Relaxed structures: Fm-3m NdTe(100) on P21/c NdS2(100)

8 cells of NdTe(100) on 5 of NdS2(100), with [011] along [011]; the film is strained by +0.7% and +0.2% in the plane and +0.1% along its normal. The learned potential PET-MAD placed the film on the substrate, for up to three pairs of terminations. DFT then relaxed up to 6 Å on each side of the interface, with the rest of the substrate held and the rest of the film rigid, and the same atoms of each slab alone.

The interface (92 Nd, 120 S and 32 Te atoms), relaxed in r2SCAN+rVV10:
244
Lattice="4.0351 8.0378 0 -16.1406 8.0378 0 0 0 50.4" pbc="T T F"
S -7.126 5.035 7.425
S -3.091 5.035 7.425
S 0.944 5.035 7.425
S -15.065 9.052 7.422
S -11.03 9.052 7.422
S -6.995 9.052 7.422
S -2.96 9.052 7.422
S 1.075 9.052 7.422
S -11.161 13.073 7.425
S -7.126 13.073 7.425
Nd -4.87 2.971 8.257
Nd -0.835 2.971 8.257
Nd -13.286 6.991 8.256
Nd -9.251 6.991 8.256
Nd -5.216 6.991 8.256
Nd -1.181 6.991 8.256
Nd 2.854 6.991 8.256
Nd -12.94 11.009 8.257
Nd -8.905 11.009 8.257
Nd -4.87 11.009 8.257
S -0.625 0.851 10.54
S -2.639 3.16 10.496
S 1.396 3.16 10.496
S -9.464 4.869 10.539
S -5.429 4.869 10.539
S -1.394 4.869 10.539
S -11.486 7.18 10.498
S -7.451 7.18 10.498
S -3.415 7.18 10.498
S 0.62 7.18 10.498
S -12.73 8.889 10.54
S -8.695 8.889 10.54
S -4.66 8.889 10.54
S -0.625 8.889 10.54
S -10.71 11.198 10.496
S -6.675 11.198 10.496
S -2.639 11.198 10.496
S -13.499 12.907 10.539
S -9.464 12.907 10.539
S -11.486 15.217 10.498
Nd -7.22 5.054 12.807
Nd -3.185 5.054 12.807
Nd 0.85 5.054 12.807
Nd -14.973 9.073 12.807
Nd -10.938 9.073 12.807
Nd -6.903 9.073 12.807
Nd -2.868 9.073 12.807
Nd 1.167 9.073 12.807
Nd -11.255 13.092 12.807
Nd -7.22 13.092 12.807
S -4.999 3.005 13.548
S -0.964 3.005 13.548
S -13.159 7.024 13.548
S -9.124 7.024 13.548
S -5.089 7.024 13.548
S -1.054 7.024 13.548
S 2.981 7.024 13.548
S -13.069 11.043 13.548
S -9.034 11.043 13.548
S -4.999 11.043 13.548
S -7.106 5.022 15.703
S -3.071 5.022 15.703
S 0.964 5.022 15.703
S -15.087 9.041 15.703
S -11.052 9.041 15.703
S -7.016 9.041 15.703
S -2.981 9.041 15.703
S 1.054 9.041 15.703
S -11.142 13.06 15.703
S -7.106 13.06 15.703
Nd -4.885 2.973 16.443
Nd -0.85 2.973 16.443
Nd -13.273 6.992 16.443
Nd -9.238 6.992 16.443
Nd -5.203 6.992 16.443
Nd -1.167 6.992 16.443
Nd 2.868 6.992 16.443
Nd -12.956 11.011 16.443
Nd -8.92 11.011 16.443
Nd -4.885 11.011 16.443
S -0.626 0.858 18.695
S -2.644 3.153 18.654
S 1.391 3.153 18.654
S -9.461 4.877 18.695
S -5.426 4.877 18.695
S -1.391 4.877 18.695
S -11.479 7.172 18.654
S -7.444 7.172 18.654
S -3.409 7.172 18.654
S 0.626 7.172 18.654
S -12.732 8.896 18.695
S -8.697 8.896 18.695
S -4.662 8.896 18.695
S -0.626 8.896 18.695
S -10.714 11.191 18.654
S -6.679 11.191 18.654
S -2.644 11.191 18.654
S -13.497 12.915 18.695
S -9.461 12.915 18.695
S -11.479 15.21 18.654
Nd -7.22 5.057 20.906
Nd -3.185 5.057 20.906
Nd 0.85 5.057 20.906
Nd -14.973 9.076 20.906
Nd -10.938 9.076 20.906
Nd -6.903 9.076 20.906
Nd -2.868 9.076 20.906
Nd 1.167 9.076 20.906
Nd -11.255 13.095 20.906
Nd -7.22 13.095 20.906
S -4.999 3.008 21.647
S -0.964 3.008 21.647
S -13.159 7.027 21.647
S -9.124 7.027 21.647
S -5.089 7.027 21.647
S -1.054 7.027 21.647
S 2.981 7.027 21.647
S -13.069 11.046 21.647
S -9.034 11.046 21.647
S -4.999 11.046 21.647
S -7.106 5.025 23.801
S -3.071 5.025 23.801
S 0.964 5.025 23.801
S -15.087 9.043 23.801
S -11.052 9.043 23.801
S -7.016 9.043 23.801
S -2.981 9.043 23.801
S 1.054 9.043 23.801
S -11.142 13.062 23.801
S -7.106 13.062 23.801
Nd -4.885 2.976 24.542
Nd -0.85 2.976 24.542
Nd -13.273 6.995 24.542
Nd -9.238 6.995 24.542
Nd -5.203 6.995 24.542
Nd -1.167 6.995 24.542
Nd 2.868 6.995 24.542
Nd -12.956 11.013 24.542
Nd -8.92 11.013 24.542
Nd -4.885 11.014 24.542
S -0.661 0.879 26.776
S -2.685 3.094 26.774
S 1.364 3.146 26.773
S -1.432 4.879 26.844
S -3.396 7.101 26.806
S 0.617 7.108 26.819
S -11.531 7.16 26.839
S -4.578 8.89 26.845
S -10.762 11.132 26.828
S -6.641 11.193 26.846
S -9.474 12.88 26.84
S -13.474 12.978 26.804
S -11.468 15.22 26.751
S -9.427 4.936 26.907
S -5.409 4.9 26.937
S -7.463 7.23 26.864
S -0.659 8.846 26.866
S -12.803 8.933 26.853
S -8.731 8.949 26.905
S -2.595 11.171 26.881
Nd 0.749 4.992 28.889
Nd -7.416 5.202 28.938
Nd -14.948 9.121 28.896
Nd 1.336 9.081 28.853
Nd -6.652 9.181 28.918
Nd -7.469 13.085 28.914
Nd -11.392 13.193 28.883
Nd -3.27 4.932 29.019
Nd -2.709 8.947 28.99
Nd -10.964 9.055 28.975
S -13.441 6.973 29.934
S -5.053 7.066 29.935
S 3.238 7.257 29.9
S -4.533 10.942 29.922
S -13.111 11.139 29.937
S -1.136 3.161 29.987
S -1.136 6.713 29.964
S -8.865 10.705 29.972
S -9.658 6.838 30.138
S -4.766 2.616 30.18
Nd -11.127 15.321 32.318
Nd -2.914 11.309 32.359
Nd -0.937 5.283 32.459
Nd -8.935 9.323 32.499
Nd -3.029 1.668 32.55
Nd -5.038 7.581 32.715
Nd -13.081 11.549 32.729
Nd -10.88 5.629 32.782
Te -3.979 4.603 32.932
Te -7.839 6.306 32.927
Te 1.937 6.495 32.938
Te -12.049 8.546 32.877
Te -6.053 10.564 32.939
Te -9.986 12.435 32.887
Te 0.139 2.271 32.976
Te -1.949 8.383 32.95
Te -0.971 5.382 35.91
Te -9.04 9.412 35.902
Te 1.037 9.416 35.918
Te -2.982 11.416 35.89
Te -11.057 15.431 35.885
Te -5.012 7.41 36.017
Te -13.078 11.428 36.015
Nd -10.042 12.433 36.039
Te -7.03 13.44 36.007
Nd 0.038 2.359 36.087
Nd -3.99 4.389 36.077
Nd -8.041 6.386 36.053
Nd 2.042 6.407 36.064
Nd -12.065 8.413 36.051
Nd -1.992 8.405 36.089
Nd -6.025 10.434 36.059
Te 0.043 2.366 39.115
Te -3.992 4.375 39.115
Te -8.027 6.385 39.115
Te 2.061 6.385 39.115
Te -12.062 8.394 39.115
Te -1.975 8.394 39.115
Te -6.01 10.404 39.115
Te -10.045 12.413 39.115
Nd -0.968 5.38 39.293
Nd -5.003 7.389 39.293
Nd -9.038 9.399 39.293
Nd 1.05 9.399 39.293
Nd -13.073 11.408 39.293
Nd -2.985 11.408 39.293
Nd -7.02 13.418 39.293
Nd -11.056 15.427 39.293
Nd 0.043 2.369 42.204
Nd -3.992 4.378 42.204
Nd -8.027 6.388 42.204
Nd 2.061 6.388 42.204
Nd -12.062 8.397 42.204
Nd -1.975 8.397 42.204
Nd -6.01 10.406 42.204
Nd -10.045 12.416 42.204
Te -0.965 5.382 42.649
Te -5 7.391 42.649
Te -9.035 9.401 42.649
Te 1.052 9.401 42.649
Te -13.07 11.41 42.649
Te -2.983 11.41 42.649
Te -7.018 13.42 42.649
Te -11.053 15.429 42.649

The strained slab of Fm-3m NdTe(100) alone (32 Nd and 32 Te atoms), relaxed in r2SCAN+rVV10:
64
Lattice="4.0351 8.0378 0 -16.1406 8.0378 0 0 0 24" pbc="T T F"
Te 0.013 2.297 7.017
Te -4.022 4.307 7.017
Te -8.058 6.316 7.017
Te 2.03 6.316 7.017
Te -12.093 8.326 7.017
Te -2.005 8.326 7.017
Te -6.04 10.335 7.017
Te -10.075 12.345 7.017
Nd -0.996 5.312 7.538
Nd -5.031 7.321 7.538
Nd -9.066 9.331 7.538
Nd 1.022 9.331 7.538
Nd -13.101 11.34 7.538
Nd -3.014 11.34 7.538
Nd -7.049 13.349 7.538
Nd -11.084 15.359 7.538
Nd 0.013 2.297 10.255
Nd -4.022 4.306 10.255
Nd -8.057 6.316 10.255
Nd 2.03 6.316 10.255
Nd -12.093 8.325 10.255
Nd -2.005 8.325 10.255
Nd -6.04 10.335 10.255
Nd -10.075 12.344 10.255
Te -0.996 5.311 10.575
Te -5.031 7.321 10.575
Te -9.066 9.33 10.575
Te 1.022 9.33 10.575
Te -13.101 11.339 10.575
Te -3.014 11.339 10.575
Te -7.049 13.349 10.575
Te -11.084 15.358 10.575
Te 0.013 2.298 13.54
Te -4.022 4.307 13.54
Te -8.058 6.317 13.54
Te 2.03 6.317 13.54
Te -12.093 8.326 13.54
Te -2.005 8.326 13.54
Te -6.04 10.336 13.54
Te -10.075 12.345 13.54
Nd -0.998 5.312 13.718
Nd -5.033 7.321 13.718
Nd -9.068 9.331 13.718
Nd 1.02 9.331 13.718
Nd -13.103 11.34 13.718
Nd -3.016 11.34 13.718
Nd -7.051 13.35 13.718
Nd -11.086 15.359 13.718
Nd 0.013 2.3 16.63
Nd -4.022 4.31 16.63
Nd -8.058 6.319 16.63
Nd 2.03 6.319 16.63
Nd -12.093 8.329 16.63
Nd -2.005 8.329 16.63
Nd -6.04 10.338 16.63
Nd -10.075 12.348 16.63
Te -0.995 5.314 17.074
Te -5.03 7.323 17.074
Te -9.066 9.333 17.074
Te 1.022 9.333 17.074
Te -13.101 11.342 17.074
Te -3.013 11.342 17.074
Te -7.048 13.352 17.074
Te -11.083 15.361 17.074
